Relaxed structures from a DFT study of Li on Zn's site at the I2 stacking fault on (0001) in ZnO (P63mc)

They can include metastable forms and reference structures, such as a clean host or a free molecule. Learned potentials proposed many of the starting structures, and made any amorphous part.

A guest at one site (LiO120Zn119, charge -1), relaxed in r2SCAN:
240
Lattice="9.7068 -5.6042 0 0 11.2085 0 -1.6178 -0.934 26.0828" pbc="T T T"
Zn 4.854 -2.802 -0.001
Zn 8.09 -2.803 -0.001
Zn 8.089 2.801 -0.001
Zn 0.001 5.604 -0.001
Zn 6.471 5.604 -0.001
Zn 1.618 8.406 -0.001
O 4.854 -2.803 1.967
O 8.089 -2.803 1.967
O 0 -0.001 1.964
O 3.236 -0.002 1.953
O 6.472 -0.001 1.964
O 1.616 2.802 1.953
O 4.855 2.802 1.953
O 8.089 2.801 1.967
O 0 5.604 1.967
O 3.236 5.604 1.964
O 6.471 5.604 1.967
O 1.618 8.406 1.967
Zn 6.471 -3.737 2.617
Zn 1.622 -0.931 2.614
Zn 4.849 -0.931 2.614
Zn 8.089 -0.934 2.615
Zn 0.005 1.869 2.614
Zn 3.236 1.867 2.602
Zn 6.466 1.869 2.614
Zn 1.619 4.664 2.614
Zn 4.852 4.664 2.614
Zn 8.09 4.67 2.615
Zn 0 7.472 2.617
Zn 3.236 7.471 2.615
O 6.471 -3.737 4.583
O 1.62 -0.93 4.575
O 4.852 -0.93 4.575
O 8.091 -0.936 4.582
O 0.005 1.867 4.575
O 3.236 1.868 4.552
O 6.467 1.867 4.575
O 1.621 4.666 4.575
O 4.851 4.666 4.575
O 8.087 4.668 4.582
O 0 7.472 4.583
O 3.236 7.474 4.582
Zn 4.853 -2.793 5.227
Zn 8.098 -2.807 5.227
Zn 0.004 0.001 5.224
Zn 6.468 0.001 5.224
Zn 8.081 2.797 5.227
Zn 0.009 5.598 5.227
Zn 3.236 5.6 5.224
Zn 6.463 5.598 5.227
Zn 1.618 8.416 5.227
Zn 3.236 0.022 5.263
Zn 1.637 2.791 5.263
Zn 4.834 2.79 5.263
O 4.859 -2.797 7.196
O 8.092 -2.81 7.196
O -0.011 -0.007 7.192
O 3.236 -0.004 7.191
O 6.483 -0.007 7.192
O 1.615 2.803 7.191
O 4.856 2.803 7.191
O 8.087 2.794 7.196
O 0.008 5.605 7.196
O 3.236 5.617 7.192
O 6.463 5.605 7.196
O 1.612 8.412 7.196
Zn 6.471 -3.737 7.821
Zn 1.645 -0.901 7.811
Zn 4.827 -0.901 7.811
Zn 8.098 -0.939 7.816
Zn 0.043 1.874 7.811
Li 3.236 1.868 7.819
Zn 6.429 1.874 7.811
Zn 1.634 4.63 7.811
Zn 4.838 4.63 7.811
Zn 8.081 4.665 7.816
Zn 0 7.472 7.821
Zn 3.236 7.481 7.816
O 6.471 -3.737 9.802
O 1.614 -0.94 9.799
O 4.857 -0.94 9.799
O 8.09 -0.935 9.799
O -0.006 1.867 9.799
O 3.236 1.868 9.796
O 6.478 1.867 9.799
O 1.615 4.675 9.799
O 4.856 4.675 9.799
O 8.089 4.669 9.799
O 0 7.472 9.802
O 3.236 7.472 9.799
Zn 4.853 -2.799 10.415
Zn 8.093 -2.804 10.415
Zn 0.004 0.002 10.41
Zn 3.236 0.034 10.378
Zn 6.468 0.002 10.41
Zn 1.648 2.784 10.378
Zn 4.824 2.784 10.378
Zn 8.086 2.801 10.415
Zn 0.003 5.601 10.415
Zn 3.236 5.599 10.41
Zn 6.469 5.601 10.415
Zn 1.619 8.41 10.415
O 4.854 -2.806 12.408
O 8.087 -2.801 12.408
O 0 -0.001 12.406
O 3.236 -0.006 12.397
O 6.471 -0.001 12.406
O 1.613 2.804 12.397
O 4.859 2.804 12.397
O 8.092 2.803 12.408
O -0.002 5.605 12.408
O 3.236 5.603 12.406
O 6.474 5.605 12.408
O 1.618 8.403 12.408
Zn 8.092 -4.67 13.023
Zn 3.236 -1.865 13.017
Zn 6.469 -1.867 13.023
Zn 1.625 0.937 13.008
Zn 4.847 0.937 13.008
Zn 8.087 0.934 13.023
Zn 0.004 3.733 13.017
Zn 3.236 3.727 13.008
Zn 6.468 3.734 13.017
Zn 1.619 6.535 13.023
Zn 4.853 6.535 13.023
Zn 0.003 9.341 13.023
O 8.09 -4.671 15.016
O 3.236 -1.869 15.013
O 6.471 -1.869 15.016
O 1.619 0.933 15.007
O 4.854 0.933 15.007
O 8.089 0.934 15.016
O 0 3.736 15.013
O 3.236 3.735 15.007
O 6.472 3.736 15.013
O 1.618 6.537 15.016
O 4.854 6.537 15.016
O 0.001 9.34 15.016
Zn 6.472 -3.737 15.634
Zn 1.62 -0.932 15.63
Zn 4.853 -0.932 15.63
Zn 8.09 -0.935 15.633
Zn 0.003 1.867 15.63
Zn 3.236 1.867 15.627
Zn 6.469 1.867 15.63
Zn 1.62 4.667 15.63
Zn 4.852 4.667 15.63
Zn 8.089 4.669 15.633
Zn 0 7.471 15.634
Zn 3.236 7.472 15.633
O 6.472 -3.737 17.617
O 1.618 -0.934 17.615
O 4.853 -0.934 17.615
O 8.089 -0.935 17.617
O 0.001 1.867 17.615
O 3.236 1.867 17.613
O 6.471 1.867 17.615
O 1.619 4.669 17.615
O 4.853 4.669 17.615
O 8.089 4.669 17.617
O 0 7.471 17.618
O 3.236 7.471 17.617
Zn 8.09 -4.671 18.24
Zn 3.236 -1.869 18.239
Zn 6.471 -1.868 18.24
Zn 1.619 0.934 18.239
Zn 4.853 0.934 18.239
Zn 8.088 0.934 18.24
Zn 0.001 3.735 18.239
Zn 3.236 3.735 18.239
Zn 6.471 3.735 18.239
Zn 1.618 6.537 18.24
Zn 4.854 6.537 18.24
Zn 0.001 9.34 18.24
O 8.089 -4.671 20.22
O 3.236 -1.869 20.22
O 6.472 -1.869 20.22
O 1.619 0.933 20.219
O 4.854 0.933 20.219
O 8.089 0.933 20.22
O 0 3.736 20.22
O 3.236 3.736 20.219
O 6.471 3.735 20.219
O 1.618 6.538 20.22
O 4.854 6.537 20.22
O 0 9.339 20.22
Zn 1.618 -0.935 20.849
Zn 0 1.868 20.849
Zn 3.237 1.868 20.85
Zn 8.089 4.669 20.85
Zn 6.471 -3.737 20.851
Zn 4.854 -0.935 20.85
Zn 8.089 -0.935 20.851
Zn 6.472 1.868 20.851
Zn 1.618 4.67 20.85
Zn 4.854 4.67 20.851
Zn 0 7.471 20.85
Zn 3.236 7.471 20.851
O 6.47 -3.736 22.826
O 1.618 -0.936 22.825
O 4.854 -0.935 22.826
O 8.088 -0.934 22.826
O -0.001 1.868 22.825
O 3.237 1.868 22.825
O 6.472 1.868 22.826
O 1.618 4.67 22.826
O 4.854 4.67 22.826
O 8.089 4.669 22.826
O 0 7.471 22.826
O 3.236 7.471 22.826
Zn 8.088 -4.671 23.462
Zn 3.237 -1.87 23.462
Zn 6.472 -1.869 23.465
Zn 1.618 0.933 23.458
Zn 4.855 0.933 23.463
Zn 8.089 0.933 23.466
Zn 0 3.736 23.462
Zn 3.236 3.736 23.463
Zn 6.471 3.735 23.465
Zn 1.618 6.538 23.465
Zn 4.854 6.538 23.466
Zn -0.001 9.339 23.462
O 8.087 -4.672 25.433
O 3.238 -1.87 25.433
O 6.472 -1.869 25.437
O 1.618 0.933 25.429
O 4.856 0.932 25.434
O 8.089 0.933 25.437
O 0 3.738 25.433
O 3.236 3.738 25.434
O 6.47 3.735 25.437
O 1.618 6.539 25.437
O 4.854 6.538 25.437
O -0.002 9.339 25.433
Zn -1.618 -0.935 26.08
Zn 1.618 -0.935 26.071
Zn 4.854 -0.935 26.08
Zn 0 1.868 26.071
Zn 3.236 1.868 26.071
Zn 1.618 4.67 26.08

A guest at one site (LiO120Zn119, charge -1), relaxed in r2SCAN:
240
Lattice="9.7068 -5.6042 0 0 11.2085 0 -1.6178 -0.934 26.0828" pbc="T T T"
O 4.853 -2.804 1.975
O 8.087 -2.801 1.975
O -0.002 -0.001 1.972
O 3.235 -0.006 1.963
O 6.472 -0.001 1.972
O 1.612 2.805 1.963
O 4.858 2.805 1.962
O 8.091 2.803 1.975
O -0.002 5.606 1.975
O 3.235 5.606 1.972
O 6.473 5.606 1.975
O 1.617 8.404 1.975
Zn 6.471 -3.736 2.589
Zn 1.622 -0.931 2.579
Zn 4.849 -0.931 2.579
Zn 8.088 -0.934 2.588
Zn 0.004 1.871 2.579
Zn 3.235 1.868 2.556
Zn 6.466 1.87 2.579
Zn 1.618 4.666 2.579
Zn 4.853 4.665 2.578
Zn 8.089 4.671 2.588
Zn 0 7.473 2.589
Zn 3.235 7.472 2.588
O 6.471 -3.736 4.576
O 1.617 -0.934 4.569
O 4.854 -0.934 4.569
O 8.089 -0.934 4.575
O -0.001 1.868 4.569
O 3.235 1.869 4.556
O 6.471 1.868 4.569
O 1.618 4.671 4.569
O 4.853 4.671 4.569
O 8.088 4.67 4.575
O 0 7.473 4.576
O 3.235 7.473 4.575
Zn 4.853 -2.8 5.19
Zn 8.09 -2.802 5.19
Zn 0.001 0.001 5.188
Zn 3.235 0.004 5.181
Zn 6.47 0.001 5.188
Zn 1.621 2.801 5.181
Zn 4.85 2.801 5.181
Zn 8.087 2.802 5.19
Zn 0.001 5.604 5.19
Zn 3.235 5.603 5.188
Zn 6.469 5.604 5.19
Zn 1.618 8.409 5.19
O 4.853 -2.802 7.175
O 8.089 -2.802 7.175
O -0.001 0 7.173
O 3.235 0.001 7.168
O 6.47 0.001 7.173
O 1.618 2.802 7.168
O 4.852 2.802 7.168
O 8.088 2.802 7.175
O 0 5.605 7.175
O 3.235 5.604 7.173
O 6.47 5.604 7.175
O 1.617 8.407 7.175
Zn 6.471 -3.736 7.798
Zn 1.618 -0.933 7.795
Zn 4.852 -0.933 7.796
Zn 8.088 -0.933 7.797
Zn 0.001 1.869 7.795
Zn 3.235 1.869 7.794
Zn 6.469 1.869 7.796
Zn 1.618 4.669 7.796
Zn 4.852 4.669 7.796
Zn 8.089 4.671 7.797
Zn -0.001 7.473 7.798
Zn 3.235 7.472 7.797
O 6.471 -3.736 9.778
O 1.618 -0.933 9.776
O 4.853 -0.934 9.776
O 8.089 -0.934 9.778
O 0 1.869 9.776
O 3.235 1.869 9.774
O 6.47 1.868 9.777
O 1.617 4.671 9.776
O 4.852 4.67 9.777
O 8.088 4.67 9.777
O -0.001 7.473 9.778
O 3.235 7.473 9.778
Zn 4.853 -2.801 10.41
Zn 8.089 -2.802 10.409
Zn -0.001 0 10.407
Zn 3.235 0.001 10.407
Zn 6.471 0 10.41
Zn 1.618 2.803 10.407
Zn 4.852 2.802 10.409
Zn 8.087 2.802 10.41
Zn 0 5.605 10.41
Zn 3.235 5.605 10.41
Zn 6.47 5.604 10.41
Zn 1.617 8.407 10.409
O 4.854 -2.802 12.39
O 8.089 -2.802 12.39
O -0.002 0 12.388
O 3.236 0 12.388
O 6.472 -0.001 12.39
O 1.617 2.803 12.388
O 4.852 2.802 12.39
O 8.086 2.802 12.391
O 0 5.606 12.391
O 3.235 5.606 12.39
O 6.469 5.603 12.391
O 1.617 8.407 12.39
Zn 8.087 -4.671 13.028
Zn 3.236 -1.868 13.029
Zn 6.472 -1.868 13.032
Zn 1.617 0.934 13.024
Zn 4.854 0.933 13.029
Zn 8.088 0.934 13.032
Zn 0 3.738 13.029
Zn 3.234 3.738 13.029
Zn 6.469 3.736 13.032
Zn 1.617 6.54 13.032
Zn 4.852 6.539 13.032
Zn -0.002 9.34 13.028
O 8.086 -4.671 15.005
O 3.237 -1.869 15.005
O 6.472 -1.869 15.008
O 1.617 0.934 15
O 4.855 0.933 15.005
O 8.088 0.934 15.009
O -0.001 3.739 15.005
O 3.235 3.739 15.005
O 6.469 3.736 15.008
O 1.617 6.54 15.008
O 4.853 6.538 15.009
O -0.003 9.34 15.005
Zn 1.617 -0.934 15.643
Zn -0.001 1.868 15.643
Zn 3.235 1.868 15.643
Zn 6.471 -3.737 15.654
Zn 4.853 -0.934 15.652
Zn 8.089 -0.934 15.654
Zn 6.47 1.868 15.654
Zn 1.617 4.671 15.652
Zn 4.852 4.67 15.654
Zn 8.088 4.67 15.652
Zn -0.001 7.473 15.654
Zn 3.235 7.473 15.654
O 6.471 -3.736 17.622
O 1.617 -0.935 17.608
O 4.853 -0.934 17.62
O 8.089 -0.934 17.622
O -0.002 1.869 17.608
O 3.236 1.869 17.608
O 6.471 1.868 17.623
O 1.617 4.671 17.62
O 4.853 4.67 17.623
O 8.088 4.67 17.62
O -0.001 7.473 17.622
O 3.235 7.473 17.623
Zn 8.094 -4.668 18.27
Zn 3.231 -1.864 18.27
Zn 6.47 -1.868 18.271
Zn 1.617 0.934 18.258
Zn 4.847 0.936 18.27
Zn 8.088 0.934 18.272
Zn 0.001 3.731 18.27
Zn 3.234 3.731 18.27
Zn 6.471 3.737 18.271
Zn 1.617 6.538 18.271
Zn 4.853 6.538 18.272
Zn 0.004 9.344 18.27
O 8.094 -4.671 20.231
O 3.233 -1.864 20.231
O 6.473 -1.869 20.238
O 1.617 0.934 20.208
O 4.848 0.934 20.231
O 8.089 0.934 20.239
O 0.002 3.732 20.231
O 3.232 3.732 20.231
O 6.469 3.735 20.238
O 1.617 6.541 20.238
O 4.853 6.538 20.239
O 0.002 9.345 20.231
Zn 6.48 -3.741 20.883
Zn 1.618 -0.912 20.919
Zn 4.85 -0.932 20.88
Zn 8.097 -0.94 20.883
Zn 0.019 1.857 20.919
Zn 3.216 1.857 20.919
Zn 6.462 1.863 20.883
Zn 1.617 4.666 20.88
Zn 4.845 4.665 20.883
Zn 8.092 4.672 20.88
Zn 0 7.482 20.883
Zn 3.235 7.482 20.883
O 1.618 -0.937 22.848
O 4.865 -0.941 22.848
O -0.003 1.869 22.848
O 3.238 1.869 22.848
O 1.617 4.683 22.848
O 8.077 4.663 22.849
O 6.473 -3.744 22.852
O 8.097 -0.932 22.852
O 6.469 1.86 22.852
O 4.845 4.672 22.852
O -0.006 7.478 22.852
O 3.241 7.478 22.852
Zn 8.131 -4.664 23.467
Zn 6.48 -1.873 23.472
Zn 3.209 -1.835 23.467
Li 1.618 0.934 23.478
Zn 4.811 0.94 23.467
Zn 8.089 0.934 23.477
Zn 0.016 3.696 23.467
Zn 3.219 3.696 23.467
Zn 6.463 3.731 23.472
Zn 1.618 6.548 23.472
Zn 4.853 6.538 23.477
Zn 0.026 9.374 23.467
O 8.082 -4.671 25.456
O 3.24 -1.874 25.456
O 6.472 -1.868 25.455
O 1.618 0.934 25.458
O 4.86 0.933 25.456
O 8.089 0.934 25.459
O -0.003 3.742 25.456
O 3.238 3.743 25.456
O 6.471 3.736 25.455
O 1.618 6.539 25.455
O 4.853 6.538 25.459
O -0.004 9.335 25.456
Zn 1.618 -0.901 26.033
Zn 0.028 1.852 26.033
Zn 3.207 1.852 26.032
Zn 3.234 -3.733 26.069
Zn 6.474 -3.737 26.069
Zn -1.614 -0.932 26.065
Zn 4.85 -0.932 26.065
Zn 6.468 1.867 26.069
Zn -1.616 4.668 26.069
Zn 1.618 4.666 26.065
Zn 4.851 4.668 26.069
Zn 0.001 7.475 26.069

A guest at one site (LiO120Zn119, charge -1), relaxed in r2SCAN:
240
Lattice="9.7068 -5.6042 0 0 11.2085 0 -1.6178 -0.934 26.0828" pbc="T T T"
Li 0 0.001 0.002
Zn 6.471 0.001 0
Zn 3.236 5.605 0
O 4.853 -2.802 1.979
O 8.085 -2.796 1.979
O 0 0 1.982
O 3.243 0.001 1.979
O 6.471 0 1.982
O 1.622 2.808 1.979
O 4.854 2.803 1.979
O 8.086 2.796 1.979
O 0 5.604 1.979
O 3.236 5.605 1.982
O 6.464 5.605 1.979
O 1.621 8.4 1.979
Zn 6.475 -3.738 2.588
Zn 1.59 -0.917 2.556
Zn 4.85 -0.933 2.593
Zn 8.09 -0.937 2.593
Zn 0 1.836 2.556
Zn 3.232 1.866 2.588
Zn 6.474 1.871 2.593
Zn 1.617 4.667 2.593
Zn 4.857 4.671 2.593
Zn 8.117 4.687 2.556
Zn 0 7.477 2.588
Zn 3.234 7.475 2.593
O 6.47 -3.735 4.578
O 1.623 -0.937 4.569
O 4.856 -0.935 4.581
O 8.089 -0.931 4.581
O 0 1.875 4.569
O 3.237 1.869 4.578
O 6.47 1.867 4.581
O 1.618 4.673 4.581
O 4.852 4.67 4.581
O 8.084 4.667 4.569
O 0 7.471 4.578
O 3.238 7.471 4.581
Zn 4.854 -2.802 5.194
Zn 8.094 -2.805 5.185
Zn 0 0 5.162
Zn 3.231 -0.002 5.185
Zn 6.471 0 5.195
Zn 1.614 2.8 5.185
Zn 4.853 2.802 5.194
Zn 8.09 2.807 5.185
Zn 0 5.605 5.194
Zn 3.236 5.604 5.195
Zn 6.476 5.602 5.185
Zn 1.618 8.412 5.185
O 4.853 -2.802 7.181
O 8.089 -2.802 7.175
O 0 0 7.162
O 3.236 0 7.175
O 6.471 0 7.182
O 1.618 2.802 7.175
O 4.854 2.802 7.181
O 8.089 2.802 7.176
O 0 5.604 7.181
O 3.236 5.604 7.182
O 6.471 5.605 7.176
O 1.618 8.406 7.176
Zn 6.472 -3.737 7.794
Zn 1.615 -0.932 7.787
Zn 4.852 -0.933 7.796
Zn 8.089 -0.936 7.797
Zn 0 1.864 7.787
Zn 3.234 1.867 7.794
Zn 6.473 1.869 7.796
Zn 1.618 4.668 7.797
Zn 4.855 4.671 7.796
Zn 8.092 4.672 7.787
Zn 0 7.474 7.794
Zn 3.234 7.473 7.797
O 6.472 -3.736 9.779
O 1.617 -0.934 9.774
O 4.853 -0.934 9.781
O 8.089 -0.934 9.781
O 0 1.867 9.774
O 3.235 1.868 9.779
O 6.471 1.868 9.781
O 1.618 4.67 9.781
O 4.854 4.67 9.781
O 8.09 4.671 9.774
O 0 7.473 9.779
O 3.236 7.472 9.781
Zn 4.854 -2.803 10.405
Zn 8.09 -2.803 10.404
Zn 0 0 10.402
Zn 3.234 -0.001 10.404
Zn 6.471 0 10.406
Zn 1.616 2.801 10.404
Zn 4.852 2.802 10.405
Zn 8.089 2.804 10.403
Zn 0 5.605 10.405
Zn 3.236 5.604 10.406
Zn 6.473 5.604 10.403
Zn 1.618 8.408 10.404
O 4.854 -2.803 12.39
O 8.09 -2.802 12.389
O 0 0 12.387
O 3.235 -0.001 12.389
O 6.471 0 12.391
O 1.617 2.802 12.389
O 4.852 2.801 12.39
O 8.089 2.803 12.389
O 0 5.605 12.39
O 3.236 5.604 12.391
O 6.472 5.604 12.389
O 1.618 8.406 12.389
Zn 8.089 -4.67 13.022
Zn 3.236 -1.869 13.024
Zn 6.472 -1.868 13.024
Zn 1.617 0.934 13.022
Zn 4.852 0.933 13.024
Zn 8.089 0.935 13.023
Zn 0 3.737 13.024
Zn 3.234 3.735 13.024
Zn 6.47 3.735 13.022
Zn 1.618 6.539 13.024
Zn 4.854 6.538 13.023
Zn 0 9.34 13.022
O 8.089 -4.669 15.002
O 3.237 -1.869 15.004
O 6.471 -1.867 15.005
O 1.618 0.934 15.003
O 4.852 0.933 15.005
O 8.089 0.934 15.004
O 0 3.737 15.004
O 3.234 3.735 15.005
O 6.47 3.735 15.003
O 1.619 6.538 15.005
O 4.853 6.538 15.004
O 0.001 9.34 15.002
Zn 6.471 -3.736 15.641
Zn 1.619 -0.934 15.641
Zn 4.854 -0.934 15.645
Zn 8.089 -0.934 15.644
Zn 0.001 1.869 15.641
Zn 3.235 1.868 15.644
Zn 6.471 1.867 15.641
Zn 1.618 4.67 15.645
Zn 4.852 4.67 15.641
Zn 8.089 4.67 15.637
Zn 0 7.471 15.641
Zn 3.236 7.472 15.644
O 6.469 -3.735 17.612
O 1.62 -0.933 17.612
O 4.853 -0.934 17.617
O 8.089 -0.935 17.616
O 0.002 1.869 17.612
O 3.236 1.868 17.616
O 6.471 1.866 17.612
O 1.618 4.67 17.617
O 4.851 4.671 17.612
O 8.089 4.67 17.608
O 0 7.47 17.612
O 3.235 7.473 17.616
Zn 8.089 -4.67 18.25
Zn 3.235 -1.868 18.261
Zn 6.471 -1.869 18.261
Zn 1.618 0.934 18.259
Zn 4.854 0.934 18.261
Zn 8.089 0.934 18.259
Zn 0 3.736 18.261
Zn 3.236 3.736 18.261
Zn 6.471 3.736 18.25
Zn 1.617 6.538 18.261
Zn 4.853 6.538 18.259
Zn 0 9.34 18.25
O 8.09 -4.669 20.215
O 3.236 -1.868 20.229
O 6.472 -1.868 20.229
O 1.619 0.934 20.226
O 4.854 0.934 20.229
O 8.089 0.934 20.227
O 0.001 3.736 20.229
O 3.236 3.737 20.229
O 6.47 3.736 20.215
O 1.618 6.538 20.229
O 4.854 6.539 20.227
O 0.002 9.34 20.215
Zn 6.476 -3.74 20.876
Zn 1.613 -0.935 20.876
Zn 4.854 -0.934 20.879
Zn 8.09 -0.933 20.877
Zn -0.004 1.864 20.876
Zn 3.236 1.868 20.877
Zn 6.473 1.874 20.876
Zn 1.618 4.67 20.879
Zn 4.859 4.669 20.876
Zn 8.089 4.67 20.865
Zn -0.001 7.478 20.876
Zn 3.237 7.472 20.877
O 6.474 -3.74 22.838
O 1.613 -0.934 22.837
O 4.854 -0.934 22.846
O 8.089 -0.936 22.844
O -0.002 1.864 22.838
O 3.238 1.869 22.844
O 6.474 1.872 22.838
O 1.618 4.67 22.846
O 4.859 4.671 22.838
O 8.089 4.67 22.815
O -0.002 7.477 22.837
O 3.234 7.474 22.844
Zn 8.089 -4.692 23.526
Zn 3.227 -1.863 23.489
Zn 6.472 -1.878 23.489
Zn 1.615 0.932 23.486
Zn 4.862 0.94 23.489
Zn 8.089 0.938 23.486
Zn 0 3.726 23.489
Zn 3.245 3.741 23.489
Zn 6.491 3.748 23.526
Zn 1.61 6.544 23.489
Zn 4.857 6.537 23.486
Zn -0.019 9.352 23.526
O 8.089 -4.667 25.455
O 3.233 -1.86 25.458
O 6.466 -1.874 25.458
O 1.63 0.941 25.455
O 4.862 0.933 25.458
O 8.089 0.921 25.455
O 0.006 3.73 25.458
O 3.238 3.744 25.458
O 6.469 3.735 25.454
O 1.61 6.537 25.458
O 4.842 6.545 25.455
O 0.003 9.339 25.454
Zn 6.498 -3.769 26.074
Zn 3.227 -3.731 26.078
Zn 1.576 -0.94 26.074
Zn -0.026 1.835 26.074
Zn 3.244 1.873 26.079
Zn 6.488 1.908 26.074
Zn -1.617 4.661 26.079
Zn 4.896 4.665 26.074
Zn -0.016 7.513 26.074
